Relaxed surfaces of TiCoGe (P-62m)

Miller indices refer to the conventional cell with roughly a = 6.2 Å, c = 3.7 Å. A slab's termination, or an adsorbate's site, needn't be the most stable one. Unless it was free, the lattice is the bulk crystal's, which may come from another functional.

A (11-21) slab with H added as an adsorbate (Co24Ge24HTi24), relaxed in RPBE with the first 36 atoms held:
73
Lattice="9.7524 0 0 0 10.8816 0 0 0 23.1322" pbc="T T F"
Ge 5.087 1.833 5.958
Ge 0.211 3.607 5.958
Ge 0.211 7.274 5.958
Ge 5.087 9.048 5.958
Ti 2.518 2.326 6.413
Ti 7.394 3.115 6.413
Ti 7.394 7.767 6.413
Ti 2.518 8.556 6.413
Ti 6.743 0 6.94
Co 9.43 1.394 6.917
Co 4.554 4.047 6.917
Ti 1.867 5.441 6.94
Co 4.554 6.835 6.917
Co 9.43 9.488 6.917
Ge 1.557 0 7.151
Ge 6.433 5.441 7.151
Co 3.974 0 7.25
Co 8.85 5.441 7.25
Ge 7.729 1.814 8.503
Ge 2.853 3.627 8.503
Ge 2.853 7.254 8.503
Ge 7.729 9.068 8.503
Ti 5.145 2.329 8.675
Ti 0.269 3.112 8.675
Ti 0.269 7.77 8.675
Ti 5.145 8.552 8.675
Co 2.356 1.334 9.092
Co 7.233 4.107 9.092
Co 7.233 6.775 9.092
Co 2.356 9.548 9.092
Ti 9.446 0 9.358
Ti 4.57 5.441 9.358
Ge 4.279 0 9.704
Co 6.698 0 9.727
Co 1.821 5.441 9.727
Ge 9.155 5.441 9.704
Ge 0.866 1.779 10.92
Ge 5.757 3.636 10.903
Ge 5.752 7.245 10.91
Ge 0.886 9.079 10.901
Ti 8.128 8.378 11.143
Ti 8.083 2.433 11.217
Ti 3.233 2.938 11.18
Ti 3.221 7.901 11.191
Co 0.351 4.112 11.649
Co 5.166 9.557 11.612
Co 5.252 1.317 11.672
Co 0.384 6.757 11.657
Ge 2.533 5.414 11.808
Ti 7.508 5.442 11.851
Ge 7.347 10.806 11.855
Ti 2.643 10.879 11.862
Co 4.891 5.436 12.257
Co 9.71 10.835 12.276
Ti 0.947 2.286 13.472
Ti 5.815 3.197 13.467
Ti 5.813 7.722 13.472
Ti 0.927 8.655 13.464
Co 7.772 1.369 13.585
Co 2.874 4.095 13.623
Co 2.863 6.782 13.598
Ge 8.473 7.275 13.745
Co 7.823 9.573 13.734
Ge 3.585 1.842 13.816
Ge 8.457 3.632 13.803
Ti 0.649 5.445 13.79
Ge 3.561 9.038 13.806
Ti 5.454 10.872 13.791
Co 2.047 0.006 14.07
Co 6.886 5.462 14.07
H 6.501 9.311 14.623
Ge 9.485 0.074 14.7
Ge 4.544 5.462 14.668

A (11-21) slab with H added as an adsorbate (Co24Ge24HTi24, net moment 1 μB), relaxed in RPBE with the first 36 atoms held:
73
Lattice="9.7524 0 0 0 10.8816 0 0 0 23.1322" pbc="T T F"
Ge 9.473 0 5.967
Ge 4.597 5.441 5.967
Co 1.988 0 6.675
Co 6.865 5.441 6.675
Ti 5.312 0 6.755
Ti 0.436 5.441 6.755
Co 7.775 1.359 6.883
Co 2.899 4.082 6.883
Co 2.899 6.8 6.883
Co 7.775 9.523 6.883
Ge 3.513 1.836 6.952
Ge 8.389 3.605 6.952
Ge 8.389 7.277 6.952
Ge 3.513 9.045 6.952
Ti 0.873 2.275 7.186
Ti 5.749 3.166 7.186
Ti 5.749 7.715 7.186
Ti 0.873 8.607 7.186
Ge 7.131 0 8.526
Co 9.55 0 8.503
Ge 2.255 5.441 8.526
Co 4.674 5.441 8.503
Ti 2.546 0 8.871
Ti 7.423 5.441 8.871
Co 5.209 1.334 9.138
Co 0.333 4.107 9.138
Co 0.333 6.775 9.138
Co 5.209 9.548 9.138
Ti 7.998 2.329 9.554
Ti 3.122 3.112 9.554
Ti 3.122 7.77 9.554
Ti 7.998 8.552 9.554
Ge 0.829 1.814 9.727
Ge 5.705 3.627 9.727
Ge 5.705 7.254 9.727
Ge 0.829 9.068 9.727
Co 6.692 0.02 10.881
Co 1.794 5.429 10.886
Ge 9.09 5.417 10.975
Ge 4.241 10.862 10.962
Ti 9.664 0.001 11.423
Ti 4.796 5.442 11.439
Co 2.343 1.326 11.649
Co 7.136 4.121 11.749
Co 7.164 6.766 11.737
Co 2.28 9.56 11.731
Ge 7.813 1.792 12.029
Ti 5.194 2.246 11.984
Ti 0.335 3.17 11.996
Ge 2.928 3.663 12.019
Ge 2.9 7.206 12.02
Ti 0.281 7.69 11.994
Ti 5.171 8.613 12.003
Ge 7.776 9.127 12.031
Co 8.906 5.453 13.422
Co 4.003 10.86 13.409
Co 9.552 9.456 13.65
Ti 6.877 0.029 13.727
Ge 1.621 0.066 13.697
Co 4.664 4.032 13.653
Ti 1.994 5.431 13.697
Co 4.653 6.858 13.656
Ge 6.534 5.443 13.793
Co 9.38 1.345 13.863
Ti 2.577 2.429 14.183
Ti 7.431 2.99 14.232
Ti 7.507 7.848 14.183
Ti 2.619 8.517 14.155
Ge 5.086 1.8 14.663
Ge 0.264 3.645 14.667
Ge 0.312 7.253 14.681
Ge 5.174 9.076 14.685
H 8.05 1.198 14.885
